Relaxed point defects in YMoN3 (C2/c)

Each is one defect in a periodic cell, named by the atoms that it adds and removes. Nearby atoms may have rearranged, and its site needn't be the most stable one. Unless it was free, the lattice is the bulk crystal's, which may come from another functional.

Sb in place of one Mo atom (Mo15N48SbY16, atomic moments summing to 0.7 μB), loosely relaxed in r2SCAN:
80
Lattice="-10.9265 0 -0.0175 -2.2058 9.3969 5.7953 2.2058 9.3969 -5.7953" pbc="T T T"
N -4.918 9.375 -5.518
N -7.847 8.343 -4.927
Mo -1.502 8.5 -4.425
Y -3.734 11.261 -4.37
Mo -6.137 8.534 -4.269
Y 1.598 10.151 -4.342
N -5.491 6.971 -3.792
N 0.215 8.303 -3.78
N -0.026 11.656 -3.787
N -2.706 9.337 -3.168
N -0.555 4.762 -2.664
N -0.526 14.155 -2.653
N -6.021 9.426 -2.62
N -8.671 7.144 -2.064
N -3.489 5.749 -2.03
N -8.958 10.439 -2.044
N -3.157 11.831 -2.021
N -3.463 15.163 -2.011
Y 0.517 2.849 -1.494
Y -4.924 3.896 -1.464
Mo -8.061 5.572 -1.548
Y -4.914 7.535 -1.453
Y -10.365 8.549 -1.457
Mo -2.57 10.254 -1.527
Y -10.37 12.229 -1.476
Mo -8.06 14.974 -1.543
Mo -1.769 5.571 -1.389
Mo -7.244 10.266 -1.384
Y -4.852 13.256 -1.432
Mo -1.744 14.972 -1.383
N -6.595 2.439 -0.879
N -6.35 5.742 -0.872
N -1.154 7.136 -0.885
N -0.856 10.428 -0.881
N -6.592 11.829 -0.914
N -6.34 15.131 -0.923
N -1.11 16.53 -0.88
N -9.334 4.783 -0.358
N -3.815 9.46 -0.275
N -9.281 14.15 -0.288
N -1.623 4.642 0.24
N -1.644 14.041 0.245
N -7.131 9.366 0.267
N -9.849 2.152 0.764
N -9.788 11.663 0.849
N -4.546 3.661 0.853
N -4.298 6.977 0.862
N -10.053 8.337 0.874
N -4.597 13.038 0.888
N -4.35 16.344 0.863
Sb -9.079 3.869 1.386
Y -0.584 6.571 1.446
Mo -3.69 8.546 1.362
Y -11.465 10.219 1.429
Y -6.031 11.254 1.441
Mo -9.163 13.229 1.35
Y -6.031 14.904 1.436
Y -11.459 15.934 1.427
Mo -2.841 3.832 1.507
Y -5.969 5.534 1.462
Mo -8.339 8.526 1.523
Mo -2.874 13.236 1.502
N -7.691 6.963 2.004
N -1.979 8.37 2.024
N -2.23 11.676 2.002
N -7.448 13.046 2.001
N -7.288 3.647 2.067
N -10.436 4.687 2.587
N -4.936 9.345 2.614
N -10.383 14.042 2.601
N -8.231 9.438 3.168
N -10.89 7.149 3.775
N -11.154 10.468 3.764
N -5.457 11.824 3.768
Y -7.121 7.532 4.332
Y -12.575 8.596 4.333
Mo -4.825 10.258 4.256
Mo -9.445 10.276 4.426
N -3.114 10.441 4.898
N -6.03 9.432 5.534

Sb in place of one Mo atom (Mo15N48SbY16, charge +2, atomic moments summing to 0.7 μB), loosely relaxed in r2SCAN:
80
Lattice="-10.9265 0 -0.0175 -2.2058 9.3969 5.7953 2.2058 9.3969 -5.7953" pbc="T T T"
N -7.81 8.457 -4.935
Y -3.462 11.015 -4.572
N -6.048 11.116 -4.46
Mo -1.443 8.475 -4.406
Mo -6.081 8.52 -4.313
Y 1.617 10.22 -4.294
N -5.579 6.921 -3.806
N 0.291 8.355 -3.803
N -0.058 11.7 -3.769
N -2.646 9.22 -3.104
N -0.578 14.234 -2.671
N -0.542 4.843 -2.628
N -6.014 9.345 -2.595
N -3.354 11.772 -2.264
N -3.504 5.773 -2.037
N -8.702 7.161 -2.031
N -8.936 10.474 -2.036
N -3.504 15.173 -2.009
Mo -2.639 10.303 -1.557
Y 0.571 2.973 -1.511
Y -4.961 3.924 -1.466
Mo -8.065 5.598 -1.504
Y 0.514 8.595 -1.46
Y -10.364 12.294 -1.474
Mo -8.134 15.064 -1.496
Mo -1.795 5.622 -1.367
Y -4.91 7.562 -1.446
Mo -7.221 10.213 -1.378
Mo -1.77 15.04 -1.364
Y -4.84 13.255 -1.314
N -6.462 2.273 -0.909
N -0.938 10.553 -0.899
N -6.52 11.758 -0.901
N -6.371 15.111 -0.928
N -1.147 16.605 -0.877
N -6.345 5.768 -0.829
N -1.198 7.192 -0.849
N -9.3 4.766 -0.274
N -3.859 9.604 -0.231
N -9.354 14.244 -0.234
N -6.962 18.496 0.114
N -1.67 4.687 0.253
N -7.136 9.276 0.264
N -1.657 14.098 0.257
N -4.229 7.068 0.842
N -9.771 11.711 0.825
N -4.283 16.328 0.826
N -4.612 3.717 0.879
N -10.095 8.391 0.857
N -4.58 13.05 0.904
N -9.315 2.244 1.237
Mo -8.385 8.427 1.45
Mo -3.689 8.665 1.388
Y -11.465 10.316 1.43
Mo -9.165 13.264 1.371
Y -11.358 15.983 1.428
Mo -2.878 3.872 1.514
Y -5.775 5.675 1.463
Y -0.705 6.634 1.491
Y -6.049 11.238 1.458
Mo -2.858 13.319 1.545
Y -6.037 14.94 1.454
Sb -8.752 4.599 1.648
N -7.862 6.735 1.88
N -1.99 8.512 2.031
N -7.441 13.067 1.993
N -2.175 11.786 2.067
N -10.505 4.818 2.617
N -4.894 9.405 2.702
N -10.378 14.029 2.679
N -8.204 9.34 3.066
N -10.915 7.26 3.823
N -11.13 10.508 3.808
N -5.444 11.868 3.812
Mo -4.795 10.344 4.345
Y -7.214 7.529 4.396
Y -1.676 8.693 4.36
Mo -9.399 10.155 4.36
N -3.062 10.606 4.997
N -6.058 9.57 5.651

V in place of one Mo atom (Mo15N48VY16, charge +1), loosely relaxed in r2SCAN:
80
Lattice="-10.9265 0 -0.0175 -2.2058 9.3969 5.7953 2.2058 9.3969 -5.7953" pbc="T T T"
N -4.923 9.269 -5.567
N -7.873 8.41 -4.917
Mo -1.511 8.555 -4.423
Y -3.854 11.223 -4.42
Mo -6.144 8.493 -4.28
Y 1.572 10.147 -4.289
N -5.579 6.907 -3.788
N 0.224 8.371 -3.784
N -0.017 11.677 -3.771
N -2.74 9.377 -3.199
N -0.571 4.799 -2.684
N -0.587 14.191 -2.676
N -6.024 9.397 -2.635
N -3.52 5.754 -2.042
N -8.724 7.112 -2.044
N -8.95 10.439 -2.044
N -3.26 11.843 -2.033
N -3.514 15.179 -2.018
Y 0.557 2.914 -1.603
Mo -8.107 14.992 -1.563
Y -4.934 3.881 -1.467
Mo -8.091 5.543 -1.533
Mo -2.622 10.286 -1.546
Y 0.534 12.239 -1.461
Mo -1.805 5.59 -1.397
Y -4.961 7.517 -1.44
Y 0.512 8.56 -1.45
Mo -7.249 10.18 -1.365
Y -4.96 13.246 -1.416
Mo -1.784 15.009 -1.386
N -6.476 2.264 -0.977
N -6.361 5.705 -0.891
N -1.203 7.158 -0.885
N -0.9 10.458 -0.898
N -6.373 15.127 -0.907
N -1.15 16.57 -0.89
N -6.579 11.712 -0.824
N -9.364 4.696 -0.327
N -3.853 9.489 -0.278
N -9.309 14.143 -0.291
N -1.688 4.668 0.23
N -7.188 9.167 0.239
N -1.666 14.086 0.246
N -4.578 3.63 0.849
N -9.798 11.664 0.837
N -4.308 6.999 0.858
N -10.126 8.341 0.855
N -4.62 13.04 0.886
N -4.376 16.392 0.89
Mo -9.176 13.221 1.348
V -8.945 4.537 1.418
Mo -8.424 8.265 1.443
Mo -3.707 8.577 1.357
Y -0.562 10.245 1.433
Y -6.068 14.903 1.436
Y -11.462 15.949 1.433
Mo -2.876 3.831 1.501
Y -5.915 5.521 1.457
Y -0.699 6.576 1.476
Y -6.054 11.212 1.459
Mo -2.898 13.272 1.487
N -8.295 2.852 1.648
N -8.043 6.507 1.713
N -7.307 3.78 1.994
N -2.006 8.428 2.021
N -2.214 11.727 2.005
N -7.462 13.024 1.996
N -10.414 4.774 2.552
N -10.415 14.013 2.632
N -4.892 9.391 2.655
N -8.257 9.143 3.115
N -10.958 7.173 3.791
N -11.137 10.474 3.763
N -5.425 11.838 3.786
Mo -4.754 10.31 4.294
Y -7.122 7.494 4.432
Y -1.67 8.635 4.355
Mo -9.416 10.139 4.356
N -3.024 10.572 4.991
N -5.988 9.465 5.533

V in place of one Mo atom (Mo15N48VY16, charge +3), loosely relaxed in r2SCAN:
80
Lattice="-10.9265 0 -0.0175 -2.2058 9.3969 5.7953 2.2058 9.3969 -5.7953" pbc="T T T"
N -4.93 9.333 -5.484
N -7.899 8.395 -4.881
Y -3.477 11.066 -4.516
Mo -1.518 8.471 -4.367
Mo -6.167 8.499 -4.239
Y 1.538 10.131 -4.24
N -5.541 6.919 -3.802
N 0.212 8.343 -3.744
N -0.089 11.664 -3.742
N -2.736 9.18 -3.064
N -0.502 4.88 -2.757
N -6.082 9.352 -2.572
N -3.248 11.759 -2.169
N -3.479 5.725 -2.093
N -3.481 15.082 -2.082
N -8.708 7.135 -2.015
N -8.995 10.463 -2.008
Mo -8.035 5.574 -1.589
Mo -8.083 14.995 -1.595
Y 0.427 2.923 -1.539
Y -4.919 3.881 -1.53
Y -4.856 7.536 -1.48
Mo -2.659 10.24 -1.491
Mo -1.772 5.58 -1.449
Y 0.484 8.553 -1.395
Y 0.438 12.227 -1.428
Y -4.86 13.197 -1.38
Mo -1.742 14.982 -1.447
Mo -7.291 10.195 -1.332
N -6.445 2.272 -0.96
N -6.334 15.107 -0.989
N -6.322 5.723 -0.911
N -6.555 11.73 -0.888
N -1.203 16.549 -0.876
N -1.244 7.145 -0.838
N -0.954 10.43 -0.833
N -9.254 14.089 -0.365
N -9.327 4.73 -0.335
N -3.924 9.586 -0.174
N -3.886 0.179 -0.101
N -1.628 4.566 0.131
N -1.609 13.975 0.142
N -7.257 9.272 0.326
N -4.549 3.68 0.809
N -4.235 7.011 0.838
N -4.57 13.043 0.842
N -4.304 16.325 0.808
N -10.164 8.307 0.915
N -9.811 11.663 0.861
Mo -9.141 13.215 1.305
Mo -2.836 3.83 1.446
V -8.958 4.855 1.365
Y -5.819 5.566 1.396
Mo -3.756 8.608 1.43
Y -6.008 11.199 1.432
Y -6.054 14.907 1.388
Y -0.897 6.589 1.493
Mo -8.459 8.313 1.495
Y -11.496 10.263 1.495
Mo -2.846 13.279 1.454
Y -0.586 15.937 1.45
N -8.474 2.977 1.573
N -7.93 6.56 1.745
N -7.407 3.573 1.788
N -7.426 13.009 1.949
N -2.06 8.498 2.091
N -2.236 11.742 2.063
N -10.401 4.872 2.422
N -10.355 14.078 2.573
N -4.989 9.289 2.758
N -2.713 4.887 3.012
N -8.328 9.132 3.172
N -5.403 11.824 3.767
N -10.965 7.17 3.856
N -11.185 10.521 3.863
Y -7.054 7.464 4.363
Y -1.703 8.648 4.418
Mo -9.454 10.166 4.428
Mo -4.828 10.294 4.362
N -3.1 10.534 5.039

V in place of one Mo atom (Mo15N48VY16, atomic moments summing to 0.7 μB), loosely relaxed in r2SCAN:
80
Lattice="-10.9265 0 -0.0175 -2.2058 9.3969 5.7953 2.2058 9.3969 -5.7953" pbc="T T T"
N -4.901 9.354 -5.538
N -7.839 8.365 -4.939
Mo -1.476 8.53 -4.444
Y -3.821 11.257 -4.363
Mo -6.124 8.526 -4.284
Y 1.648 10.208 -4.346
N -5.505 6.961 -3.784
N 0.237 8.337 -3.788
N -0.027 11.658 -3.788
N -2.699 9.369 -3.199
N -6.011 9.456 -2.653
N -0.555 4.731 -2.612
N -0.559 14.111 -2.61
N -3.495 5.756 -2.015
N -8.7 7.114 -2.034
N -8.949 10.44 -2.032
N -3.266 11.82 -2.037
N -3.496 15.135 -2.02
Mo -2.598 10.265 -1.552
Y -10.319 2.858 -1.479
Y -4.917 3.884 -1.454
Mo -8.074 5.551 -1.515
Y -4.939 7.532 -1.45
Y 0.553 8.571 -1.455
Y -10.371 12.228 -1.463
Y -4.939 13.281 -1.454
Mo -8.052 14.945 -1.55
Mo -1.778 5.562 -1.362
Mo -7.232 10.266 -1.384
Mo -1.779 14.956 -1.366
N -6.603 2.429 -0.894
N -6.348 5.739 -0.885
N -1.123 7.119 -0.888
N -0.884 10.453 -0.895
N -6.607 11.826 -0.876
N -6.342 15.15 -0.883
N -1.128 16.518 -0.888
N -3.803 9.417 -0.299
N -9.279 14.135 -0.281
N -9.266 4.757 -0.233
N -7.097 9.343 0.249
N -1.663 4.662 0.287
N -1.662 14.065 0.285
N -9.768 2.313 0.885
N -4.6 3.641 0.883
N -4.353 6.966 0.882
N -10.035 8.353 0.859
N -9.792 11.658 0.862
N -4.596 13.042 0.882
N -4.333 16.366 0.877
V -9.142 3.88 1.369
Y -6.027 5.514 1.435
Y -11.42 6.534 1.418
Mo -3.683 8.522 1.352
Y -0.553 10.207 1.436
Y -6.022 11.258 1.447
Mo -9.168 13.222 1.365
Y -6.018 14.915 1.446
Y -11.462 15.951 1.436
Mo -2.882 3.825 1.532
Mo -8.322 8.536 1.511
Mo -2.88 13.226 1.536
N -7.502 3.651 1.983
N -7.687 6.98 2.016
N -1.967 8.325 1.994
N -2.227 11.665 2.005
N -7.45 13.045 2.013
N -10.327 4.644 2.605
N -4.881 9.376 2.61
N -10.395 14.019 2.637
N -8.199 9.455 3.151
N -10.901 7.11 3.746
N -11.147 10.432 3.758
N -5.434 11.832 3.78
Y -7.117 7.536 4.338
Y -1.655 8.567 4.326
Mo -4.771 10.277 4.257
Mo -9.43 10.26 4.405
N -3.055 10.478 4.916
N -5.991 9.426 5.498

V in place of one Mo atom (Mo15N48VY16, charge +2, atomic moments summing to 0.7 μB), loosely relaxed in r2SCAN:
80
Lattice="-10.9265 0 -0.0175 -2.2058 9.3969 5.7953 2.2058 9.3969 -5.7953" pbc="T T T"
N -4.958 9.309 -5.525
N -7.901 8.386 -4.883
Mo -1.538 8.534 -4.39
Y -3.779 11.19 -4.429
Mo -6.168 8.489 -4.252
Y 1.544 10.132 -4.26
N -5.553 6.91 -3.798
N 0.192 8.364 -3.749
N -0.05 11.667 -3.748
N -2.78 9.295 -3.129
N -0.515 4.854 -2.735
N -0.534 14.251 -2.749
N -6.054 9.367 -2.598
N -3.489 5.724 -2.083
N -3.248 11.818 -2.085
N -3.483 15.149 -2.051
N -8.724 7.116 -2.009
N -8.977 10.451 -2.023
Y 0.481 2.915 -1.568
Mo -8.045 5.556 -1.564
Mo -8.085 14.986 -1.59
Y -4.92 3.867 -1.498
Y -4.877 7.524 -1.476
Mo -2.648 10.27 -1.513
Mo -1.78 5.577 -1.437
Y 0.491 8.554 -1.414
Y 0.475 12.227 -1.447
Y -4.911 13.235 -1.426
Mo -1.751 14.996 -1.424
Mo -7.273 10.189 -1.346
N -6.477 2.277 -0.965
N -6.349 15.13 -0.961
N -6.322 5.725 -0.916
N -1.231 7.145 -0.854
N -0.93 10.438 -0.864
N -6.562 11.721 -0.86
N -1.169 16.556 -0.87
N -9.311 4.682 -0.325
N -9.256 14.095 -0.347
N -3.893 9.547 -0.215
N -1.653 4.595 0.158
N -1.628 14.018 0.183
N -7.237 9.231 0.292
N -4.558 3.638 0.827
N -4.242 6.994 0.834
N -10.158 8.323 0.893
N -9.813 11.663 0.857
N -4.591 13.052 0.853
N -4.358 16.375 0.86
Mo -9.152 13.213 1.321
V -8.941 4.715 1.395
Y -5.86 5.54 1.422
Mo -3.73 8.587 1.396
Y -6.015 11.2 1.436
Y -6.063 14.897 1.402
Mo -2.853 3.822 1.464
Y -0.828 6.574 1.484
Mo -8.453 8.291 1.471
Y -0.577 10.252 1.478
Mo -2.869 13.275 1.461
Y -0.597 15.938 1.469
N -8.292 2.914 1.676
N -7.993 6.53 1.703
N -7.31 3.777 1.92
N -2.238 11.73 2.037
N -7.44 13.003 1.969
N -2.035 8.466 2.07
N -10.4 4.819 2.457
N -10.372 14.059 2.592
N -4.952 9.318 2.705
N -8.302 9.13 3.15
N -10.965 7.158 3.822
N -11.169 10.498 3.811
N -5.409 11.82 3.768
Mo -4.787 10.29 4.321
Y -7.063 7.498 4.398
Y -1.681 8.637 4.399
Mo -9.443 10.156 4.393
N -3.06 10.542 5.016
N -6.033 9.505 5.595

V in place of one Mo atom (Mo31N96VY32, charge -1), relaxed in r2SCAN:
160
Lattice="8.7207 -9.3969 5.8128 -8.7207 -9.3969 -5.8128 13.1324 0 -5.7778" pbc="T T T"
N 5.288 -10.44 -10.708
Y 3.919 -8.515 -10.146
N 2.449 -10.425 -9.578
N -0.494 -9.429 -8.977
N 7.13 -9.348 -8.416
N 9.647 -13.042 -7.8
N 4.438 -11.663 -7.805
N 4.191 -8.346 -7.796
N 9.893 -6.961 -7.786
N 9.642 -3.644 -7.797
Mo 5.071 -13.228 -7.318
Y 2.76 -10.202 -7.251
Mo -0.378 -8.521 -7.335
Mo 10.538 -8.524 -7.319
Y 8.18 -5.509 -7.275
Y 8.223 -14.91 -7.232
Y 8.219 -11.259 -7.236
Mo 5.906 -8.533 -7.151
Y 2.776 -6.549 -7.242
N 6.788 -13.046 -6.67
N 1.082 -11.661 -6.678
N 1.336 -8.336 -6.681
N 6.807 -3.64 -6.665
N 6.531 -6.976 -6.642
N 3.85 -14.046 -6.057
N -1.592 -9.358 -6.087
N 9.325 -9.359 -6.059
N 3.862 -4.664 -6.066
N 11.47 -14.13 -5.496
N -4.91 -9.45 -5.539
N 6.026 -9.451 -5.512
N 11.484 -4.736 -5.503
N 14.291 -16.471 -4.903
N 8.538 -15.144 -4.898
N -2.13 -11.814 -4.919
N 8.795 -11.83 -4.907
N 3.081 -10.439 -4.908
N 14.019 -10.425 -4.899
N 3.345 -7.127 -4.908
N 14.261 -7.123 -4.89
N 8.546 -5.745 -4.902
N 8.821 -2.42 -4.895
Mo 3.958 -14.96 -4.412
V 14.918 -14.964 -4.403
Mo 9.448 -10.273 -4.419
Mo -1.491 -10.249 -4.436
Mo 3.984 -5.561 -4.424
Mo 14.9 -5.56 -4.404
Mo 9.457 -0.852 -4.418
Y 7.109 -16.927 -4.332
Y 7.11 -13.277 -4.334
Y 12.656 -12.266 -4.337
Y 1.658 -12.232 -4.333
Mo -6.129 -10.263 -4.279
Mo 4.797 -10.261 -4.257
Y 1.653 -8.569 -4.35
Y 12.573 -8.583 -4.336
Y -3.894 -7.505 -4.339
Y 7.129 -7.535 -4.333
Mo -0.685 -5.565 -4.262
Mo 10.258 -5.564 -4.253
Y 7.132 -3.876 -4.347
Y 12.576 -2.822 -4.33
Mo 10.257 -14.957 -4.242
N 10.904 -16.517 -3.762
N 5.678 -15.141 -3.767
N -5.497 -11.829 -3.79
N 5.425 -11.827 -3.768
N 11.164 -10.464 -3.78
N 0.226 -10.435 -3.785
N -0.033 -7.124 -3.777
N 10.894 -7.129 -3.765
N 5.701 -5.743 -3.771
N 5.44 -2.432 -3.773
N -2.719 -9.432 -3.182
N 8.228 -9.445 -3.161
N 2.756 -4.738 -3.168
N 2.734 -14.16 -3.149
N 13.733 -14.144 -3.14
N 13.676 -4.739 -3.149
N 10.37 -14.056 -2.595
N -0.543 -14.046 -2.615
N 4.919 -9.348 -2.616
N 15.849 -9.322 -2.595
N -0.552 -4.657 -2.62
N 10.379 -4.656 -2.606
N 7.696 -16.357 -2.005
N 7.432 -13.044 -2.001
N 2.221 -11.669 -2.01
N 13.164 -11.667 -2.024
N 1.983 -8.337 -2.013
N 12.902 -8.35 -2
N 7.703 -6.972 -2.001
N 18.629 -6.956 -1.987
N 7.449 -3.645 -2.001
N 2.236 -2.269 -2.011
Mo 2.852 -13.237 -1.495
Mo 13.811 -13.234 -1.53
Y 0.556 -10.211 -1.452
Mo 8.339 -8.539 -1.52
Mo 19.275 -8.517 -1.498
Mo 2.878 -3.831 -1.526
Mo 3.698 -17.938 -1.37
Y 0.619 -15.929 -1.398
Y 6.003 -14.912 -1.43
Mo -1.767 -13.227 -1.363
Y 5.998 -11.265 -1.429
Y 16.945 -11.249 -1.417
Y 11.485 -10.233 -1.444
Mo 3.7 -8.517 -1.363
Y 0.548 -6.554 -1.447
Y 11.476 -6.564 -1.431
Y 6.029 -5.51 -1.439
Mo -1.78 -3.829 -1.37
Y 6.025 -1.859 -1.443
Mo 9.147 -13.232 -1.347
Mo 14.618 -8.52 -1.343
Mo 9.164 -3.829 -1.347
N 4.324 -16.371 -0.888
N 4.586 -13.05 -0.871
N -1.123 -11.666 -0.888
N 9.792 -11.67 -0.862
N 10.055 -8.356 -0.87
N -0.876 -8.339 -0.889
N 4.338 -6.954 -0.877
N 15.247 -6.954 -0.852
N 4.595 -3.645 -0.876
N -1.137 -2.264 -0.885
N 7.117 -9.361 -0.263
N 1.655 -4.652 -0.269
N 1.682 -14.031 -0.217
N 18.046 -9.339 -0.246
N 9.259 -14.135 0.297
N 3.825 -9.423 0.278
N 14.741 -9.438 0.294
N 9.276 -4.74 0.295
N 6.323 -15.153 0.902
N 6.576 -11.828 0.907
N 11.805 -10.454 0.899
N 12.052 -7.128 0.901
N 6.343 -5.743 0.899
Mo 7.227 -10.27 1.381
Y 4.852 -13.299 1.454
Y 10.373 -12.237 1.47
Mo 13.522 -10.267 1.549
Mo 2.598 -10.231 1.539
Y 10.372 -8.586 1.462
Y 4.921 -7.526 1.461
Y 4.915 -3.877 1.46
Mo 8.061 -5.566 1.56
N 3.458 -15.126 2.024
N 3.236 -11.783 2.038
N 8.946 -10.455 2.031
N 8.698 -7.129 2.033
N 3.484 -5.745 2.024
N 6.018 -9.429 2.639
N 13.649 -9.357 3.188
N 10.707 -8.364 3.789
Y 9.268 -10.208 4.363
N 7.857 -8.332 4.925

As in place of one Mo atom (AsMo15N48Y16, charge -1), loosely relaxed in r2SCAN:
80
Lattice="-10.9265 0 -0.0175 -2.2058 9.3969 5.7953 2.2058 9.3969 -5.7953" pbc="T T T"
N -4.908 9.353 -5.541
N -7.841 8.346 -4.935
Mo -1.483 8.531 -4.439
Y -9.207 10.281 -4.387
Mo -6.132 8.537 -4.281
Y -3.888 11.295 -4.35
N -5.498 6.972 -3.792
N 0.224 8.34 -3.784
N -0.029 11.666 -3.78
N -2.71 9.371 -3.197
N -0.548 4.727 -2.598
N -6.008 9.443 -2.634
N -0.553 14.117 -2.602
N -3.499 5.75 -2.025
N -8.705 7.117 -2.028
N -8.946 10.45 -2.022
N -3.24 11.834 -2.033
N -3.482 15.152 -2.011
Mo -2.597 10.267 -1.553
Mo -8.025 14.924 -1.594
Mo -8.081 5.549 -1.491
Y -4.934 7.527 -1.456
Y 0.561 8.577 -1.471
Y -10.377 12.222 -1.458
Y -4.912 13.274 -1.46
Y -10.323 2.837 -1.401
Y -4.922 3.878 -1.446
Mo -1.78 5.563 -1.365
Mo -7.228 10.279 -1.383
Mo -1.77 14.955 -1.352
N -6.623 2.443 -0.89
N -6.354 5.735 -0.881
N -1.123 7.121 -0.897
N -0.886 10.447 -0.894
N -6.599 11.84 -0.884
N -6.336 15.154 -0.909
N -1.12 16.513 -0.874
N -3.805 9.421 -0.299
N -9.247 14.095 -0.31
N -9.263 4.794 -0.192
N -1.678 4.669 0.284
N -7.099 9.373 0.261
N -1.657 14.052 0.294
N -9.822 2.289 0.818
N -4.604 3.638 0.889
N -4.351 6.961 0.868
N -10.035 8.366 0.853
N -9.81 11.657 0.875
N -4.596 13.051 0.894
N -4.346 16.367 0.879
Mo -3.686 8.515 1.347
As -9.115 3.782 1.351
Y -11.386 6.524 1.396
Y -0.565 10.203 1.436
Y -6.019 11.27 1.449
Mo -9.173 13.225 1.36
Y -6.027 14.913 1.44
Mo -2.886 3.829 1.54
Y -6.053 5.511 1.457
Mo -8.326 8.564 1.516
Y -11.468 15.96 1.46
Mo -2.878 13.22 1.552
N -7.478 3.688 2.031
N -7.677 7.016 2.018
N -1.97 8.309 1.989
N -2.248 11.651 2.012
N -7.455 13.043 2.015
N -10.252 4.667 2.531
N -4.904 9.358 2.6
N -10.388 14.033 2.634
N -8.205 9.47 3.162
N -10.907 7.084 3.729
N -11.152 10.415 3.742
N -5.439 11.823 3.78
Mo -4.781 10.257 4.248
Y -7.113 7.547 4.338
Y -12.571 8.55 4.31
Mo -9.446 10.268 4.411
N -3.068 10.426 4.884
N -5.996 9.417 5.495

As in place of one Mo atom (AsMo15N48Y16, charge +1, atomic moments summing to 1.4 μB), loosely relaxed in r2SCAN:
80
Lattice="-10.9265 0 -0.0175 -2.2058 9.3969 5.7953 2.2058 9.3969 -5.7953" pbc="T T T"
N -4.938 9.431 -5.484
N -7.837 8.403 -4.901
Mo -1.487 8.535 -4.434
Y -3.668 11.262 -4.426
Y -9.288 10.24 -4.272
Mo -6.117 8.534 -4.239
N -5.469 6.96 -3.811
N 0.239 8.37 -3.795
N -0.106 11.63 -3.774
N -2.712 9.295 -3.144
N -0.501 4.826 -2.751
N -8.577 13.309 -2.836
N -0.54 14.224 -2.746
N -6.039 9.389 -2.58
N -3.461 5.724 -2.105
N -3.162 11.839 -2.098
N -8.751 7.036 -1.992
N -8.972 10.389 -1.971
N -3.455 15.152 -2.039
Y 0.423 2.866 -1.591
Mo -8 5.497 -1.578
Mo -8.117 14.77 -1.581
Y -4.859 3.889 -1.51
Mo -1.751 5.567 -1.462
Y -4.833 7.535 -1.487
Mo -2.594 10.27 -1.53
Y -4.882 13.229 -1.524
Y 0.532 8.548 -1.435
Y 0.536 12.27 -1.436
Mo -1.726 14.994 -1.426
Mo -7.249 10.236 -1.326
N -6.507 2.412 -0.952
N -6.386 15.072 -1.013
N -6.297 5.743 -0.921
N -1.217 7.147 -0.907
N -0.893 10.43 -0.871
N -6.569 11.798 -0.888
N -1.111 16.553 -0.895
N -9.139 4.386 -0.436
N -3.859 9.543 -0.242
N -9.306 14.212 -0.205
N -1.594 4.607 0.16
N -1.569 14.026 0.184
N -7.135 9.376 0.334
N -4.524 3.684 0.799
N -4.216 6.999 0.825
N -9.768 11.66 0.846
N -4.551 13.072 0.807
N -4.334 16.383 0.814
N -10.095 8.293 0.876
As -8.852 4.251 1.31
Y -5.873 5.557 1.429
Y -0.793 6.63 1.407
Mo -3.697 8.59 1.372
Y -11.454 10.242 1.434
Y -5.928 11.244 1.411
Mo -9.112 13.206 1.363
Mo -2.837 13.27 1.422
Y -6.018 14.906 1.355
Y -11.456 15.948 1.435
Mo -2.826 3.819 1.46
Mo -8.372 8.48 1.523
N -7.326 3.655 1.907
N -7.658 6.926 1.938
N -10.301 3.203 1.953
N -1.986 8.455 2.035
N -2.231 11.707 1.979
N -7.383 13.015 1.971
N -10.341 14.045 2.57
N -4.914 9.326 2.674
N -8.29 9.325 3.197
N -10.992 6.891 3.606
N -11.17 10.493 3.804
N -5.331 11.831 3.771
Y -7.099 7.514 4.301
Mo -4.753 10.27 4.307
Y -12.522 8.568 4.362
Mo -9.441 10.272 4.43
N -3.023 10.463 5
N -6.031 9.517 5.55

As in place of one Mo atom (AsMo15N48Y16, charge +3), loosely relaxed in r2SCAN:
80
Lattice="-10.9265 0 -0.0175 -2.2058 9.3969 5.7953 2.2058 9.3969 -5.7953" pbc="T T T"
N -4.894 9.288 -5.504
N -7.885 8.416 -4.884
Y -3.349 11.019 -4.6
N -7.207 11.462 -4.526
Mo -1.501 8.438 -4.356
N -6.091 11.535 -4.366
Y 1.489 10.14 -4.269
Mo -6.153 8.474 -4.242
N -5.561 6.885 -3.818
N -0.132 11.679 -3.754
N 0.218 8.312 -3.732
N -2.71 9.159 -3.048
N -0.481 14.299 -2.755
N -0.488 4.904 -2.704
N -6.071 9.304 -2.554
N -3.355 11.753 -2.296
N -3.458 5.74 -2.087
N -3.455 15.124 -2.079
N -8.714 7.156 -1.996
N -8.985 10.475 -2.033
Mo -8.061 15.042 -1.571
Y 0.504 3.018 -1.479
Y -4.946 3.927 -1.527
Mo -8.02 5.601 -1.524
Y -4.81 7.554 -1.482
Mo -2.684 10.293 -1.526
Mo -1.757 5.6 -1.412
Y 0.493 8.571 -1.403
Mo -7.278 10.209 -1.35
Y 0.481 12.259 -1.434
Y -4.857 13.247 -1.393
Mo -1.722 15.011 -1.416
N -6.319 15.167 -0.975
N -6.434 2.286 -0.921
N -6.291 5.794 -0.893
N -0.986 10.517 -0.864
N -6.538 11.752 -0.944
N -1.176 16.577 -0.866
N -1.219 7.164 -0.814
N -9.25 14.121 -0.345
N -9.171 4.741 -0.198
N -3.902 9.643 -0.177
N -3.851 0.171 -0.084
N -1.602 4.584 0.172
N -1.6 14.013 0.18
N -7.231 9.368 0.348
N -4.574 3.738 0.833
N -4.186 7.056 0.818
N -9.809 11.696 0.848
N -4.554 13.066 0.834
N -4.276 16.299 0.805
N -10.136 8.404 0.916
Mo -9.142 13.246 1.326
Y -5.757 5.662 1.39
Mo -3.712 8.652 1.421
Y -5.977 11.238 1.425
Y -6.033 14.909 1.396
Mo -2.842 3.867 1.466
As -8.675 4.924 1.548
Y -0.791 6.604 1.51
Mo -8.443 8.439 1.495
Y -0.587 10.331 1.498
Mo -2.839 13.318 1.488
Y -11.455 15.95 1.476
N -7.882 6.692 1.755
N -7.42 13.024 1.948
N -2.022 8.522 2.078
N -2.226 11.79 2.098
N -10.259 4.928 2.447
N -10.336 14.071 2.639
N -4.946 9.325 2.746
N -8.276 9.22 3.18
N -10.959 7.214 3.846
N -5.434 11.841 3.788
N -11.16 10.55 3.871
Y -7.04 7.507 4.37
Y -1.688 8.685 4.41
Mo -9.438 10.177 4.432
Mo -4.814 10.323 4.359
N -3.092 10.59 5.021
